Relaxed structures from a DFT study of the aqueous equilibrium [AuCl3(H2O)] + Cl⁻ ⇌ [AuCl4]⁻ + H2O

They can include metastable forms and fragments. Learned potentials proposed many of the starting structures.

A dissolved species (1 Au and 4 Cl atoms, charge -1, singlet), relaxed in B3LYP-D4 in a continuum of water:
5
pbc="F F F"
Au -0.001 0.001 0.001
Cl 1.375 -1.043 1.572
Cl -1.382 1.045 -1.566
Cl -1.072 -2.032 -0.411
Cl 1.08 2.03 0.405

A dissolved species with 12 outer waters (1 Au, 4 Cl, 24 H and 12 O atoms, charge -1, singlet), relaxed in B3LYP-D4 in a continuum of water:
41
pbc="F F F"
Au -1.821 -2.869 1.123
Cl -2.629 -1.991 3.131
Cl -0.985 -3.776 -0.857
Cl -3.817 -4.02 0.812
Cl 0.186 -1.705 1.427
O 1.957 3.734 -0.016
H 1.259 4.34 -0.306
H 1.61 3.325 0.813
O -2.582 -1.083 -2.255
H -2.376 -2.013 -2.064
H -3.327 -0.853 -1.64
O -0.331 0.079 -1.323
H -1.178 -0.3 -1.685
H -0.092 -0.516 -0.589
O 3.541 -0.259 -0.163
H 3.049 0.405 -0.725
H 4.479 -0.14 -0.378
O 2.931 0.446 2.413
H 3.177 0.151 1.5
H 2.683 -0.362 2.887
O -4.583 -0.392 -0.546
H -4.173 0.089 0.22
H -5.196 0.242 -0.947
O -3.393 0.845 1.564
H -2.56 1.264 1.221
H -3.097 0.103 2.12
O 2.1 1.484 -1.617
H 2.015 2.311 -1.084
H 1.209 1.078 -1.613
O 1.018 2.344 2.164
H 0.913 2.78 3.023
H 1.683 1.619 2.303
O 2.511 -2.706 -0.943
H 1.728 -2.806 -0.377
H 2.925 -1.863 -0.638
O 1.265 -1.558 -3.198
H 0.699 -0.934 -2.705
H 1.738 -2.034 -2.479
O -1.199 2.032 0.499
H -0.441 2.104 1.121
H -0.892 1.407 -0.196

A dissolved species with 12 outer waters (1 Au, 4 Cl, 24 H and 12 O atoms, charge -1, singlet), relaxed in B3LYP-D4 in a continuum of water:
41
pbc="F F F"
Au -0.858 0.156 -0.6
Cl -0.53 -2.094 -0.077
Cl -1.159 2.404 -1.153
Cl -1.442 -0.451 -2.772
Cl -0.297 0.759 1.588
O 2.179 2.128 -2.055
H 1.284 2.501 -2.021
H 2.411 1.969 -1.11
O -4.661 0.406 -0.669
H -4.636 0.902 0.191
H -5.587 0.436 -0.952
O -3.194 -0.732 2.741
H -2.257 -0.506 2.629
H -3.418 -1.257 1.933
O 2.747 1.58 0.602
H 3.238 2.257 1.094
H 1.876 1.529 1.038
O 1.904 -0.344 -3.231
H 2.002 0.548 -2.815
H 0.944 -0.498 -3.24
O 1.646 -2.273 2.431
H 0.865 -2.119 1.869
H 1.456 -1.79 3.25
O -4.466 1.57 1.786
H -4.003 0.812 2.212
H -3.805 2.298 1.755
O -3.899 -2.01 0.392
H -4.177 -1.188 -0.084
H -3.046 -2.253 -0.003
O 3.183 -2.215 -1.64
H 2.702 -1.542 -2.177
H 3.317 -1.799 -0.754
O 3.62 -1.089 0.844
H 2.952 -1.484 1.449
H 3.367 -0.143 0.777
O 5.603 -2.739 -2.794
H 4.733 -2.519 -2.371
H 6.099 -1.907 -2.783
O -2.619 3.652 1.555
H -2.043 3.326 0.84
H -2.034 3.722 2.325
